Relaxed structures from a DFT study of Si substituting for Sc at the Σ3 (112)[1-10] symmetric tilt grain boundary in L12 Al3Sc

They can include metastable forms and reference structures, such as a clean host or a free molecule. Learned potentials proposed many of the starting structures, and made any amorphous part.

A slab (Al180Sc59Si, net moment 1.1 μB), relaxed in r2SCAN with the first 40 atoms held:
240
Lattice="11.5587 7.0782 0 -11.5587 7.0782 0 0 0 37.88" pbc="T T F"
Sc -2.837 4.815 17.928
Sc 2.929 4.818 17.918
Sc -2.837 11.892 17.928
Sc 2.929 11.896 17.918
Al -5.735 4.847 17.97
Al 0.047 4.75 18.023
Al 5.824 4.847 17.97
Al 0.047 11.828 18.023
Al -9.948 7.14 18.99
Al -1.516 7.138 18.99
Al 1.611 7.14 18.99
Al 10.043 7.139 18.99
Al -7.164 7.185 18.992
Al -4.304 7.18 18.992
Al 4.395 7.185 18.992
Al 7.255 7.18 18.992
Sc 0.047 2.251 20.009
Sc 0.047 9.329 20.009
Al -7.126 4.617 20.231
Al -4.346 4.615 20.234
Al 4.433 4.617 20.231
Al 7.213 4.615 20.234
Al -1.445 4.704 20.295
Al 1.534 4.707 20.292
Al -1.445 11.782 20.295
Al 1.534 11.785 20.292
Sc -2.911 2.212 20.728
Sc 2.998 2.212 20.741
Al -5.736 9.197 20.747
Al 5.823 9.198 20.747
Sc -2.911 9.29 20.728
Sc 2.998 9.29 20.741
Al -7.139 6.947 21.748
Al 4.42 6.946 21.748
Al -10.132 7.026 21.709
Al -1.352 7.026 21.714
Al 1.427 7.026 21.709
Al 10.207 7.026 21.714
Al -4.331 6.947 21.751
Al 7.228 6.947 21.751
Al 0.13 0.547 6.541
Al -2.933 7.228 6.481
Al 9.003 7.15 6.495
Al -5.779 7.374 6.646
Al -0.172 7.136 6.667
Al 6.101 7.29 6.657
Al 4.368 9.386 7.138
Al -1.434 2.522 7.233
Al 1.528 2.602 7.196
Al 1.505 9.392 7.168
Al -4.256 9.493 7.243
Al -1.561 9.513 7.215
Al -7.281 9.575 7.204
Al 7.476 9.573 7.232
Sc -0.061 12.004 7.534
Al -5.648 4.835 7.854
Al 5.714 4.843 7.921
Si 0.113 4.801 7.962
Sc 3.017 11.82 7.97
Sc 2.869 4.836 8.105
Sc -2.694 4.857 8.099
Sc -3.001 11.91 8.086
Al -10.042 7.187 8.817
Al -7.231 7.213 8.901
Al -4.265 7.189 8.935
Al 1.498 7.217 8.902
Al 4.353 7.193 8.877
Al 10.169 7.216 8.925
Al -1.485 7.277 8.985
Al 7.359 7.263 8.999
Al 2.931 2.467 9.739
Al 2.937 9.527 9.709
Sc 0.035 9.556 9.749
Sc 5.836 9.558 9.748
Al -2.809 2.495 9.775
Sc 0.072 2.528 9.799
Sc -5.75 9.562 9.783
Al -2.869 9.565 9.772
Al 1.46 11.944 10.441
Al -7.178 4.845 10.522
Al -4.288 4.845 10.547
Al -1.372 11.952 10.489
Al -1.379 4.865 10.615
Al 1.503 4.858 10.609
Al 4.371 4.858 10.574
Al 7.249 4.859 10.589
Al 0.057 0.132 11.402
Sc -8.629 7.206 11.423
Al -5.746 7.201 11.415
Al 0.053 7.221 11.43
Sc 2.936 7.213 11.445
Al 5.821 7.212 11.418
Sc -2.851 7.198 11.46
Sc 8.726 7.206 11.469
Al -1.386 2.478 12.298
Al 1.496 2.478 12.294
Al -7.181 9.558 12.285
Al -4.3 9.556 12.284
Al -1.397 9.568 12.27
Al 1.489 9.57 12.253
Al 4.387 9.559 12.264
Al 7.274 9.565 12.278
Sc -5.739 4.85 13.067
Al -2.841 4.827 13.094
Sc 0.049 4.845 13.082
Al 2.935 4.836 13.091
Sc 5.83 4.854 13.085
Al -2.835 11.91 13.081
Sc 0.05 11.926 13.05
Al 2.928 11.912 13.052
Al -10.067 7.21 13.939
Al -7.191 7.217 13.928
Al -4.285 7.216 13.937
Al 1.489 7.219 13.942
Al 4.371 7.222 13.931
Al 7.279 7.221 13.94
Al -1.396 7.216 13.95
Al 10.169 7.212 13.951
Al 0.047 2.472 14.819
Al -5.734 9.573 14.808
Sc -2.849 9.558 14.839
Al 0.045 9.56 14.804
Sc 2.939 9.565 14.828
Al 5.823 9.579 14.804
Sc -2.849 2.479 14.853
Sc 2.943 2.48 14.853
Al -7.184 4.873 15.541
Al 1.477 11.928 15.548
Al -4.288 4.868 15.552
Al -1.391 4.851 15.561
Al 1.479 4.851 15.559
Al 4.379 4.871 15.55
Al 7.279 4.87 15.552
Al -1.385 11.927 15.554
Sc -5.734 7.221 16.41
Sc 5.824 7.223 16.409
Sc 0.047 0.112 16.483
Al -8.61 7.214 16.454
Al -2.859 7.217 16.464
Sc 0.045 7.195 16.478
Al 2.95 7.222 16.458
Al 8.701 7.214 16.464
Al 1.543 9.476 17.45
Al -1.451 2.393 17.46
Al 1.545 2.393 17.459
Al -1.451 9.473 17.453
Al -7.154 9.506 17.563
Al -4.308 9.504 17.567
Al 4.403 9.507 17.553
Al 7.249 9.504 17.576
Al -2.857 4.576 22.624
Al 2.944 4.574 22.623
Al -2.857 11.655 22.625
Al 2.944 11.652 22.624
Sc -5.739 4.563 22.656
Sc 0.046 4.615 22.651
Sc 5.819 4.563 22.656
Sc 0.046 11.694 22.651
Al -1.382 2.221 23.289
Al 1.465 2.219 23.291
Al -4.29 9.28 23.35
Al -1.382 9.3 23.289
Al 1.465 9.298 23.291
Al 7.268 9.28 23.35
Al -7.175 9.281 23.355
Al 4.384 9.28 23.355
Sc -8.63 6.974 24.237
Al -5.73 6.966 24.233
Al 0.036 6.984 24.223
Sc 2.929 6.974 24.237
Al 5.828 6.965 24.233
Al 0.036 14.062 24.223
Sc -2.843 6.971 24.262
Sc 8.715 6.971 24.262
Al -7.177 4.61 25.11
Al -4.293 4.61 25.101
Al -1.399 4.611 25.089
Al 1.488 4.612 25.1
Al 4.382 4.61 25.11
Al 7.265 4.61 25.101
Al -1.399 11.689 25.089
Al 1.488 11.69 25.101
Al -2.841 2.234 25.895
Sc 0.035 2.249 25.861
Al 2.933 2.243 25.914
Sc -5.722 9.32 25.879
Al -2.841 9.313 25.895
Sc 0.035 9.327 25.861
Al 2.933 9.321 25.914
Sc 5.836 9.32 25.879
Al -10.111 6.968 26.728
Al -7.14 6.963 26.731
Al 1.448 6.968 26.729
Al 4.419 6.963 26.731
Al -4.289 6.959 26.797
Al -1.398 6.962 26.791
Al 7.269 6.959 26.797
Al 10.16 6.962 26.791
Sc -2.843 4.563 27.54
Sc -2.843 11.641 27.541
Al -5.716 4.586 27.649
Al 0.029 4.587 27.64
Sc 2.933 4.627 27.608
Al 5.842 4.586 27.65
Al 0.029 11.665 27.639
Sc 2.933 11.705 27.608
Al -1.379 2.226 28.45
Al 1.449 2.273 28.44
Al -7.138 9.352 28.442
Al 1.449 9.351 28.44
Al 4.42 9.352 28.442
Al -4.305 9.303 28.455
Al -1.379 9.305 28.45
Al 7.253 9.302 28.455
Al -8.625 7.113 28.991
Al 2.934 7.112 28.992
Al -2.843 6.848 29.329
Al 8.715 6.848 29.33
Sc -5.773 6.954 29.366
Sc 0.089 6.952 29.363
Sc 5.785 6.954 29.366
Sc 0.089 14.03 29.363
Al -7.057 4.49 30.185
Al -4.26 4.541 30.177
Al -1.425 4.542 30.179
Al 1.366 4.493 30.178
Al 4.501 4.491 30.185
Al 7.298 4.541 30.177
Al -1.426 11.62 30.18
Al 1.365 11.57 30.178
Sc -2.84 2.107 30.911
Sc 2.938 2.116 30.923
Al 0.013 2.339 30.922
Sc -2.84 9.185 30.911
Sc 2.938 9.194 30.923
Al -5.701 9.417 30.928
Al 0.013 9.417 30.923
Al 5.858 9.417 30.928
Al -8.631 6.218 31.403
Al 2.927 6.219 31.405
